Relaxed surfaces of Zn2SiO4 (Pnma)

Miller indices refer to the conventional cell with roughly a = 10.3 Å, b = 6.7 Å, c = 5.1 Å. A slab's termination, or an adsorbate's site, needn't be the most stable one. Unless it was free, the lattice is the bulk crystal's, which may come from another functional.

A (210) slab (48 O, 12 Si and 24 Zn atoms), relaxed in PBEsol:
84
Lattice="5.0688 0 0 0 16.8146 0 0 0 25.101" pbc="T T F"
O 3.854 7.462 6.954
O 3.749 15.87 6.954
Zn 4.354 0.719 7.414
O 1.065 1.209 7.364
Zn 3.249 9.126 7.414
O 1.469 9.616 7.364
O 3.705 4.955 7.955
O 3.899 13.362 7.955
Zn 1.854 4.902 8.232
Si 4.228 6.52 8.178
Zn 0.68 13.31 8.232
Si 3.376 14.927 8.178
O 3.339 1.994 8.511
O 0.779 6.406 8.467
O 4.264 10.402 8.511
O 1.756 14.813 8.467
Si 1.71 1.837 8.681
Si 0.825 10.245 8.681
O 1.118 3.358 8.999
O 1.417 11.765 8.999
Zn 4.265 3.526 9.234
Zn 3.338 11.934 9.234
O 3.544 7.047 9.601
O 4.06 15.455 9.601
Zn 1.657 7.51 9.819
Zn 0.877 15.917 9.819
O 1.311 0.96 10.03
O 1.223 9.368 10.03
O 3.881 4.294 10.998
O 3.723 12.702 10.998
Zn 4.172 6.215 11.266
Zn 3.432 14.623 11.266
O 1.021 6.531 11.442
O 1.513 14.939 11.442
Zn 0.917 1.659 11.796
Zn 1.617 10.067 11.796
O 4.048 1.842 12.029
O 3.555 10.25 12.029
Si 3.449 3.352 12.266
Si 4.154 11.759 12.266
O 1.821 3.253 12.453
O 0.714 11.66 12.453
O 3.248 7.255 12.648
O 4.355 15.663 12.648
Si 1.619 7.156 12.835
Si 0.915 15.564 12.835
O 1.514 0.259 13.072
O 1.02 8.666 13.072
Zn 3.452 0.442 13.305
Zn 4.152 8.849 13.305
O 4.048 3.977 13.659
O 3.556 12.384 13.659
Zn 0.897 4.293 13.835
Zn 1.637 12.7 13.835
O 1.188 6.214 14.103
O 1.346 14.621 14.103
O 3.846 1.141 15.071
O 3.757 9.548 15.071
Zn 3.411 2.999 15.282
Zn 4.192 11.406 15.282
O 1.525 3.461 15.5
O 1.009 11.868 15.5
Zn 0.804 6.982 15.867
Zn 1.731 15.389 15.867
O 3.951 7.151 16.102
O 3.652 15.558 16.102
Si 4.244 0.264 16.42
Si 3.359 8.671 16.42
O 0.805 0.107 16.59
O 4.29 4.102 16.634
O 1.729 8.514 16.59
O 3.313 12.509 16.634
Si 0.841 3.989 16.923
Zn 3.215 5.606 16.869
Si 1.693 12.396 16.923
Zn 4.389 14.013 16.869
O 1.364 5.553 17.146
O 1.17 13.961 17.146
O 3.6 0.892 17.737
Zn 1.82 1.382 17.687
O 4.004 9.3 17.737
Zn 0.715 9.789 17.687
O 1.215 3.046 18.147
O 1.319 11.453 18.147

A (011) slab (48 O, 12 Si and 24 Zn atoms), relaxed in PBEsol:
84
Lattice="8.3586 0 0 0 10.2974 0 0 0 25.1757" pbc="T T F"
O 0.65 1.184 6.956
O 4.829 3.964 6.956
Zn 2.343 1.591 7.531
Zn 6.523 3.558 7.531
O 6.766 6.838 7.569
O 2.587 8.609 7.569
O 6.557 1.659 7.916
O 2.378 3.49 7.916
Zn 2.214 6.882 8.135
Zn 6.393 8.564 8.135
Si 8.032 0.996 8.213
Si 3.853 4.153 8.213
O 3.701 0.603 8.403
O 7.88 4.546 8.403
O 3.596 5.721 8.655
O 7.776 9.725 8.655
Si 7.544 6.116 8.778
Si 3.364 9.33 8.778
O 0.615 6.84 9.164
O 4.795 8.606 9.164
Zn 5.16 1.559 9.282
Zn 0.981 3.59 9.282
O 0.326 1.745 9.543
O 4.506 3.404 9.543
Zn 4.763 6.718 9.863
Zn 0.584 8.728 9.863
O 6.621 6.233 10.153
O 2.442 9.213 10.153
O 5.932 1.147 11.017
O 1.753 4.002 11.017
Zn 7.809 1.621 11.273
Zn 3.629 3.527 11.273
O 3.818 6.851 11.572
O 7.997 8.595 11.572
Zn 7.386 6.733 11.871
Zn 3.207 8.713 11.871
O 3.514 1.676 11.976
O 7.693 3.473 11.976
Si 4.949 0.958 12.318
Si 0.769 4.191 12.318
O 0.584 0.62 12.505
O 4.763 4.529 12.505
O 0.522 5.768 12.67
O 4.701 9.678 12.67
Si 4.515 6.107 12.858
Si 0.336 9.339 12.858
O 5.95 6.824 13.2
O 1.771 8.622 13.2
Zn 2.078 1.585 13.305
Zn 6.257 3.564 13.305
O 5.646 1.702 13.604
O 1.467 3.447 13.604
Zn 1.655 6.77 13.903
Zn 5.835 8.676 13.903
O 3.532 6.296 14.159
O 7.712 9.15 14.159
O 2.843 1.084 15.022
O 7.022 4.064 15.022
Zn 4.701 1.569 15.313
Zn 0.522 3.58 15.313
O 0.779 6.893 15.633
O 4.958 8.553 15.633
Zn 4.304 6.707 15.894
Zn 0.125 8.739 15.894
O 0.49 1.692 16.012
O 4.67 3.457 16.012
Si 1.92 0.967 16.398
Si 6.1 4.182 16.398
O 5.868 0.572 16.52
O 1.688 4.576 16.52
O 5.763 5.752 16.773
O 1.584 9.694 16.773
Zn 7.25 1.733 17.041
Zn 3.071 3.416 17.041
Si 1.432 6.145 16.963
Si 5.611 9.301 16.963
O 2.907 6.807 17.26
O 7.086 8.639 17.26
O 2.698 1.689 17.607
O 6.877 3.46 17.607
Zn 7.121 6.739 17.644
Zn 2.942 8.707 17.644
O 0.455 6.333 18.22
O 4.635 9.113 18.22

A (310) slab (64 O, 16 Si and 32 Zn atoms), relaxed in PBEsol:
112
Lattice="5.0688 0 0 0 22.441 0 0 0 27.4717" pbc="T T F"
O 3.756 21.299 7.046
O 0.955 1.153 7.064
Zn 4.263 0.619 7.175
O 3.248 2.111 7.947
Si 1.616 2.013 8.243
O 3.921 18.965 8.448
Si 3.396 20.55 8.399
O 1.055 3.513 8.505
O 3.84 12.925 8.629
O 1.475 15.11 8.604
Zn 4.294 3.475 8.697
Zn 0.7 18.946 8.747
O 1.778 20.461 8.704
Zn 3.262 14.66 8.751
O 4.272 16.134 9.554
O 1.384 1.204 9.708
O 4.081 21.297 9.718
Si 0.832 16.002 9.761
O 1.433 17.55 9.769
Zn 0.897 21.815 9.801
Si 4.199 12.232 10.012
Zn 3.353 17.788 9.964
O 3.72 4.702 10.08
O 3.673 10.651 10.09
O 1.083 6.778 10.252
O 0.748 12.163 10.331
Zn 4.345 6.456 10.407
Zn 1.825 10.648 10.384
O 3.32 7.861 11.195
Zn 0.934 2.209 11.278
O 3.514 13.022 11.304
O 1.208 15.394 11.259
Si 1.693 7.701 11.411
O 1.081 9.242 11.388
Zn 1.629 13.53 11.425
O 4.061 2.462 11.488
Si 3.418 3.966 11.517
Zn 3.424 20.782 11.486
Zn 4.241 9.518 11.632
O 3.706 18.836 11.587
O 1.504 21.115 11.601
O 1.822 3.851 11.832
O 4.075 4.877 12.72
O 4.343 22.061 12.665
O 1.509 1.071 12.827
Si 0.905 21.988 12.85
Zn 0.933 5.168 12.938
O 1.315 7.081 12.891
Zn 1.6 16.395 12.873
Zn 3.441 1.312 12.993
Si 4.133 18.145 13.008
Zn 4.152 12.536 13.1
O 3.537 16.617 13.071
O 3.857 10.601 13.196
O 1.002 12.873 13.206
O 0.693 18.082 13.211
O 3.228 13.807 14.261
O 3.536 19.016 14.265
O 1.323 21.288 14.276
O 1.003 15.272 14.401
Zn 1.617 19.353 14.371
Zn 3.467 4.28 14.533
Zn 0.907 8.136 14.479
Si 1.599 13.744 14.464
O 3.85 2.367 14.581
O 4.043 8.377 14.645
Si 3.44 9.901 14.622
Zn 4.135 15.494 14.599
O 1.541 4.571 14.752
O 1.809 9.828 14.807
O 4.356 5.597 15.64
Zn 1.707 22.371 15.84
O 4.038 10.774 15.87
O 1.172 13.053 15.885
Si 0.883 5.482 15.955
O 1.527 6.986 15.984
Zn 0.89 11.107 15.985
Zn 4.164 18.359 16.047
O 3.615 0.207 16.083
Si 4.228 1.747 16.061
Zn 3.469 7.239 16.194
O 3.742 16.495 16.213
O 0.979 18.867 16.168
O 0.785 1.587 16.277
Zn 1.81 2.992 17.065
O 3.283 19.726 17.14
Zn 4.36 21.241 17.088
O 3.618 2.67 17.22
O 1.185 4.746 17.392
O 1.139 21.238 17.382
Zn 0.818 14.101 17.507
Si 1.665 19.657 17.46
Zn 3.432 10.075 17.671
O 3.967 14.339 17.702
Si 3.366 15.887 17.711
O 3.919 8.244 17.763
O 1.547 10.592 17.754
O 1.737 15.755 17.918
Zn 3.234 12.943 18.724
Zn 0.727 17.229 18.721
Zn 1.76 5.973 18.775
O 4.312 11.428 18.767
O 1.305 18.964 18.843
O 4.009 16.779 18.868
O 3.59 5.935 18.967
O 1.387 12.924 19.024
Si 0.862 11.339 19.072
Si 4.151 7.435 19.229
O 0.714 7.337 19.524
Zn 1.729 8.829 20.297
O 3.49 8.295 20.408
O 1.221 10.59 20.425

A (100) slab (16 O, 4 Si and 8 Zn atoms), relaxed in PBEsol:
28
Lattice="5.0688 0 0 0 6.6463 0 0 0 22.457" pbc="T T F"
O 0.99 0.274 7.163
O 0.99 3.049 7.163
Zn 4.25 0.064 7.416
O 3.221 1.662 7.386
Zn 4.25 3.26 7.416
Si 1.592 1.662 7.728
O 3.671 4.985 7.988
O 1.381 1.662 9.391
Si 3.397 4.985 9.612
O 1.802 4.985 9.95
Zn 0.917 0.026 10.289
Zn 0.917 3.297 10.289
O 4.05 3.628 10.259
O 4.05 6.341 10.259
O 1.516 0.305 12.198
O 1.516 3.018 12.198
Zn 3.451 3.349 12.168
Zn 3.451 6.62 12.168
O 4.336 1.662 12.507
Si 0.863 1.662 12.845
O 3.915 4.985 13.066
O 1.137 1.662 14.469
Si 4.127 4.985 14.729
Zn 1.715 3.387 15.041
Zn 1.715 6.583 15.041
O 0.687 4.985 15.071
O 3.524 3.598 15.294
O 3.524 6.372 15.294
